Relaxed structures: Zr2FeSi2

In Zr2FeSi2, every Fe atom was replaced by Mn, Mo or Os. Each began in the structure of Zr2FeSi2, and the atoms and the lattice relaxed within its symmetry.

Zr2FeSi2 (C2/m), relaxed in r2SCAN+rVV10:
{"group": "C2/m", "cell": {"a": 9.845, "b": 3.894, "c": 9.446, "beta": 118.62}, "sites": [["Fe", "4i", 0.224, 0.5, 0.8769], ["Si", "4i", 0.0102, 0.5, 0.3747], ["Si", "4i", 0.1488, 0.5, 0.0721], ["Zr", "4i", 0.0008, 0, 0.8276], ["Zr", "4i", 0.1866, 0, 0.6007]]}

Zr2FeSi2 (C2/m), relaxed in HSE03:
{"group": "C2/m", "cell": {"a": 9.8, "b": 3.909, "c": 9.426, "beta": 118.64}, "sites": [["Fe", "4i", 0.2263, 0.5, 0.8791], ["Si", "4i", 0.0096, 0.5, 0.3731], ["Si", "4i", 0.1504, 0.5, 0.0731], ["Zr", "4i", 0.0019, 0, 0.8288], ["Zr", "4i", 0.1852, 0, 0.599]]}

Zr2MnSi2 (C2/m), relaxed in PBEsol:
{"group": "C2/m", "cell": {"a": 9.892, "b": 3.859, "c": 9.49, "beta": 118.51}, "sites": [["Mn", "4i", 0.2209, 0.5, 0.8715], ["Si", "4i", 0.0118, 0.5, 0.3773], ["Si", "4i", 0.1454, 0.5, 0.0684], ["Zr", "4i", 0.0018, 0, 0.1747], ["Zr", "4i", 0.1893, 0, 0.6052]]}

Zr2MnSi2 (C2/m), relaxed in r2SCAN+rVV10:
{"group": "C2/m", "cell": {"a": 9.887, "b": 3.895, "c": 9.55, "beta": 118.61}, "sites": [["Mn", "4i", 0.2213, 0.5, 0.8719], ["Si", "4i", 0.0111, 0.5, 0.3773], ["Si", "4i", 0.1475, 0.5, 0.0692], ["Zr", "4i", 0.0006, 0, 0.8261], ["Zr", "4i", 0.189, 0, 0.6035]]}

Zr2MnSi2 (C2/m), relaxed in HSE03:
{"group": "C2/m", "cell": {"a": 9.813, "b": 3.921, "c": 9.57, "beta": 118.8}, "sites": [["Mn", "4i", 0.2213, 0.5, 0.8727], ["Si", "4i", 0.0105, 0.5, 0.3764], ["Si", "4i", 0.1519, 0.5, 0.0717], ["Zr", "4i", 0.0056, 0, 0.8286], ["Zr", "4i", 0.1872, 0, 0.5991]]}

Zr2MoSi2 (C2/m), relaxed in PBEsol:
{"group": "C2/m", "cell": {"a": 10.951, "b": 3.62, "c": 9.869, "beta": 118.83}, "sites": [["Mo", "4i", 0.2116, 0.5, 0.8706], ["Si", "4i", 0.0175, 0.5, 0.3886], ["Si", "4i", 0.1227, 0.5, 0.0646], ["Zr", "4i", 0.0163, 0, 0.1858], ["Zr", "4i", 0.193, 0, 0.6114]]}

Zr2MoSi2 (C2/m), relaxed in r2SCAN+rVV10:
{"group": "C2/m", "cell": {"a": 10.983, "b": 3.651, "c": 9.908, "beta": 118.79}, "sites": [["Mo", "4i", 0.212, 0.5, 0.8705], ["Si", "4i", 0.0166, 0.5, 0.3884], ["Si", "4i", 0.1226, 0.5, 0.0639], ["Zr", "4i", 0.0161, 0, 0.1858], ["Zr", "4i", 0.1925, 0, 0.6108]]}

Zr2MoSi2 (C2/m), relaxed in HSE03:
{"group": "C2/m", "cell": {"a": 10.988, "b": 3.645, "c": 9.9, "beta": 118.87}, "sites": [["Mo", "4i", 0.2119, 0.5, 0.8709], ["Si", "4i", 0.0166, 0.5, 0.388], ["Si", "4i", 0.1231, 0.5, 0.0644], ["Zr", "4i", 0.0158, 0, 0.1856], ["Zr", "4i", 0.1916, 0, 0.6114]]}

Zr2OsSi2 (C2/m), relaxed in PBEsol:
{"group": "C2/m", "cell": {"a": 10.015, "b": 4.01, "c": 9.474, "beta": 118.35}, "sites": [["Os", "4i", 0.2237, 0.5, 0.8729], ["Si", "4i", 0.0176, 0.5, 0.3787], ["Si", "4i", 0.1399, 0.5, 0.0724], ["Zr", "4i", 0.0083, 0, 0.1809], ["Zr", "4i", 0.1838, 0, 0.6007]]}

Zr2OsSi2 (C2/m), relaxed in r2SCAN+rVV10:
{"group": "C2/m", "cell": {"a": 10.038, "b": 4.031, "c": 9.524, "beta": 118.46}, "sites": [["Os", "4i", 0.2244, 0.5, 0.8735], ["Si", "4i", 0.0164, 0.5, 0.3784], ["Si", "4i", 0.1405, 0.5, 0.0716], ["Zr", "4i", 0.0079, 0, 0.1812], ["Zr", "4i", 0.184, 0, 0.6001]]}

Zr2OsSi2 (C2/m), relaxed in HSE06:
{"group": "C2/m", "cell": {"a": 9.997, "b": 4.043, "c": 9.508, "beta": 118.46}, "sites": [["Os", "4i", 0.2258, 0.5, 0.8746], ["Si", "4i", 0.0169, 0.5, 0.3774], ["Si", "4i", 0.1414, 0.5, 0.0719], ["Zr", "4i", 0.0074, 0, 0.181], ["Zr", "4i", 0.183, 0, 0.5994]]}

Zr2OsSi2 (C2/m), relaxed in HSE03:
{"group": "C2/m", "cell": {"a": 10.009, "b": 4.043, "c": 9.513, "beta": 118.46}, "sites": [["Os", "4i", 0.2255, 0.5, 0.8744], ["Si", "4i", 0.0169, 0.5, 0.3776], ["Si", "4i", 0.1414, 0.5, 0.072], ["Zr", "4i", 0.0075, 0, 0.181], ["Zr", "4i", 0.1832, 0, 0.5996]]}

Zr2OsSi2 (C2/m), held on the lattice of Zr2FeSi2, relaxed in r2SCAN:
{"group": "C2/m", "cell": {"a": 9.868, "b": 3.902, "c": 9.466, "beta": 118.63}, "sites": [["Os", "4i", 0.2212, 0.5, 0.8716], ["Si", "4i", 0.0182, 0.5, 0.3813], ["Si", "4i", 0.1379, 0.5, 0.0708], ["Zr", "4i", 0.01, 0, 0.1828], ["Zr", "4i", 0.1857, 0, 0.6013]]}

Zr2OsSi2 (C2/m), held on the lattice of Zr2FeSi2, relaxed in PBEsol:
{"group": "C2/m", "cell": {"a": 9.814, "b": 3.872, "c": 9.404, "beta": 118.54}, "sites": [["Os", "4i", 0.2204, 0.5, 0.8709], ["Si", "4i", 0.0199, 0.5, 0.3821], ["Si", "4i", 0.1371, 0.5, 0.0716], ["Zr", "4i", 0.0106, 0, 0.1829], ["Zr", "4i", 0.1856, 0, 0.6019]]}

Zr2OsSi2 (C2/m), held on the lattice of Zr2FeSi2, relaxed in r2SCAN+rVV10:
{"group": "C2/m", "cell": {"a": 9.845, "b": 3.894, "c": 9.446, "beta": 118.62}, "sites": [["Os", "4i", 0.2212, 0.5, 0.8715], ["Si", "4i", 0.0184, 0.5, 0.3815], ["Si", "4i", 0.1378, 0.5, 0.0709], ["Zr", "4i", 0.01, 0, 0.1829], ["Zr", "4i", 0.1858, 0, 0.6013]]}

Zr2OsSi2 (C2/m), held on the lattice of Zr2FeSi2, relaxed in HSE03:
{"group": "C2/m", "cell": {"a": 9.799, "b": 3.91, "c": 9.425, "beta": 118.64}, "sites": [["Os", "4i", 0.2226, 0.5, 0.8727], ["Si", "4i", 0.0188, 0.5, 0.3806], ["Si", "4i", 0.1388, 0.5, 0.0717], ["Zr", "4i", 0.0097, 0, 0.1829], ["Zr", "4i", 0.1846, 0, 0.6005]]}
